Relaxed structures: P-6m2 NbN(10-10) on P63/mmc Lu(0001)

6 cells of NbN(10-10) on 5 of Lu(0001), with [1-210] along [1-100]; the film is strained by +2.8% and +1.5% in the plane and −1.1% along its normal. The learned potential PET-MAD placed the film on the substrate, for up to three pairs of terminations. DFT then relaxed up to 6 Å on each side of the interface, with the rest of the substrate held and the rest of the film rigid, and the same atoms of each slab alone.

The interface (25 Lu, 30 N and 30 Nb atoms), relaxed in r2SCAN+rVV10:
85
Lattice="0 6.0619 0 -8.7496 -3.0309 0 0 0 38.4" pbc="T T F"
Lu -7.003 -2.031 7.414
Lu -5.253 1 7.414
Lu -1.753 1 7.414
Lu -3.503 4.031 7.414
Lu -0.003 4.031 7.414
Lu -5.252 -1.01 10.04
Lu -7.002 2.021 10.04
Lu -3.503 2.021 10.04
Lu -0.003 2.021 10.04
Lu -1.752 5.052 10.04
Lu -7 -2.021 12.754
Lu -5.25 1.01 12.754
Lu -1.75 1.01 12.754
Lu -3.5 4.041 12.754
Lu 0 4.041 12.754
Lu -8.749 -1.028 15.421
Lu -3.482 2.004 15.42
Lu -5.243 -1.013 15.467
Lu -6.98 2.012 15.463
Lu -1.741 5.07 15.473
Lu -6.947 -2.11 18.241
Lu -3.464 3.985 18.181
Lu -0.069 3.986 18.182
Lu -5.329 0.916 18.253
Lu -1.769 0.916 18.331
N -3.256 0.854 20.109
N -0.296 0.853 20.114
N -6.161 0.848 20.274
N -6.139 3.88 20.274
N -3.233 3.885 20.305
N -0.316 3.885 20.304
Nb -7.612 -0.651 20.977
Nb -4.694 -0.668 20.975
Nb -7.605 2.364 20.973
Nb -4.687 2.38 20.977
Nb -1.775 2.395 20.977
Nb -1.775 5.382 20.966
N -6.151 -0.666 22.67
N -3.235 -0.655 22.661
N -6.148 2.365 22.67
N -3.235 2.356 22.663
N -0.315 2.356 22.663
N -0.314 5.407 22.661
Nb -7.608 -2.182 23.502
Nb -4.692 0.849 23.502
Nb -1.775 0.849 23.496
Nb -7.607 0.85 23.504
Nb -4.692 3.881 23.504
Nb -1.775 3.881 23.501
N -6.149 0.85 25.187
N -3.233 0.85 25.187
N -0.317 0.85 25.187
N -6.149 3.881 25.187
N -3.233 3.881 25.187
N -0.317 3.881 25.187
Nb -7.608 -0.666 26.024
Nb -4.692 -0.666 26.024
Nb -7.608 2.365 26.024
Nb -4.692 2.365 26.024
Nb -1.775 2.365 26.024
Nb -1.775 5.396 26.024
N -6.153 -0.666 27.708
N -3.236 -0.666 27.708
N -6.153 2.365 27.708
N -3.236 2.365 27.708
N -0.32 2.365 27.708
N -0.32 5.396 27.708
Nb -7.609 -2.182 28.559
Nb -7.609 0.85 28.559
Nb -4.692 0.849 28.559
Nb -1.775 0.85 28.559
Nb -4.692 3.88 28.559
Nb -1.775 3.88 28.559
N -6.151 0.847 30.254
N -3.235 0.847 30.254
N -0.318 0.847 30.254
N -6.151 3.878 30.254
N -3.235 3.878 30.254
N -0.318 3.878 30.254
Nb -7.609 -0.668 31.017
Nb -4.692 -0.668 31.017
Nb -7.609 2.363 31.017
Nb -4.692 2.363 31.017
Nb -1.776 2.363 31.017
Nb -1.776 5.394 31.017

The strained slab of P-6m2 NbN(10-10) alone (30 N and 30 Nb atoms), relaxed in r2SCAN+rVV10:
60
Lattice="0 6.0619 0 -8.7496 -3.0309 0 0 0 24" pbc="T T F"
N -6.15 0.823 6.704
N -3.233 0.823 6.704
N -0.317 0.823 6.704
N -6.15 3.854 6.704
N -3.233 3.854 6.704
N -0.317 3.854 6.704
Nb -7.608 -0.692 7.264
Nb -4.692 -0.692 7.264
Nb -7.608 2.339 7.264
Nb -4.692 2.339 7.264
Nb -1.775 2.339 7.264
Nb -1.775 5.37 7.264
N -6.15 -0.692 9.023
N -3.233 -0.692 9.023
N -6.15 2.339 9.023
N -3.233 2.339 9.023
N -0.317 2.339 9.023
N -0.317 5.37 9.023
Nb -7.608 -2.208 9.841
Nb -7.608 0.823 9.841
Nb -4.692 0.823 9.841
Nb -1.775 0.823 9.841
Nb -4.692 3.854 9.841
Nb -1.775 3.854 9.841
N -6.15 0.823 11.531
N -3.233 0.823 11.531
N -0.317 0.823 11.531
N -6.15 3.854 11.531
N -3.233 3.854 11.531
N -0.317 3.854 11.531
Nb -7.608 -0.692 12.368
Nb -4.692 -0.692 12.368
Nb -7.608 2.339 12.368
Nb -4.692 2.338 12.368
Nb -1.775 2.339 12.368
Nb -1.775 5.37 12.368
N -6.153 -0.692 14.052
N -3.236 -0.692 14.052
N -6.153 2.339 14.052
N -3.236 2.339 14.052
N -0.32 2.339 14.052
N -0.32 5.37 14.052
Nb -7.609 -2.208 14.903
Nb -7.609 0.823 14.903
Nb -4.692 0.823 14.903
Nb -1.776 0.823 14.903
Nb -4.692 3.854 14.903
Nb -1.776 3.854 14.903
N -6.151 0.82 16.598
N -3.235 0.82 16.598
N -0.318 0.82 16.598
N -6.151 3.851 16.598
N -3.235 3.851 16.598
N -0.318 3.851 16.598
Nb -7.609 -0.694 17.361
Nb -4.693 -0.694 17.361
Nb -7.609 2.336 17.361
Nb -4.693 2.336 17.361
Nb -1.776 2.336 17.361
Nb -1.776 5.367 17.361
